Relaxed structures from a DFT study of gaseous Al(vinyl)Cl2; name: dichloro(vinyl)aluminium

They can include metastable forms and fragments. An ion may have rearranged or come apart. Learned potentials proposed many of the starting structures.

The neutral form of Al(vinyl)Cl2 (1 Al, 2 C, 2 Cl and 3 H atoms, singlet), relaxed in ωB97X-D3(BJ):
8
pbc="F F F"
Al -0.746 0.564 1.039
C 0.863 -0.742 -0.89
C -0.034 0.23 -0.708
H 1.21 -1.363 -0.067
H 1.291 -0.966 -1.865
H -0.335 0.813 -1.577
Cl -2.155 2.052 1.415
Cl -0.095 -0.587 2.652

The cation of Al(vinyl)Cl2 (1 Al, 2 C, 2 Cl and 3 H atoms, charge +1, doublet), relaxed in ωB97X-D3(BJ):
8
pbc="F F F"
Al -0.967 0.405 1.097
C 0.918 -0.665 -0.849
C 0.326 0.486 -0.503
H 1.365 -1.338 -0.115
H 0.91 -1.003 -1.891
H 0.284 1.401 -1.1
Cl -2.709 1.389 0.755
Cl -0.128 -0.676 2.606

The anion of Al(vinyl)Cl2 (1 Al, 2 C, 2 Cl and 3 H atoms, charge -1, doublet), relaxed in ωB97X-D3(BJ):
8
pbc="F F F"
Al -1.376 0.064 0.824
C 1.033 -0.541 -0.785
C -0.123 0.124 -0.713
H 1.388 -1.145 0.049
H 1.682 -0.514 -1.663
H -0.394 0.704 -1.601
Cl -1.906 2.141 1.356
Cl -0.303 -0.833 2.532
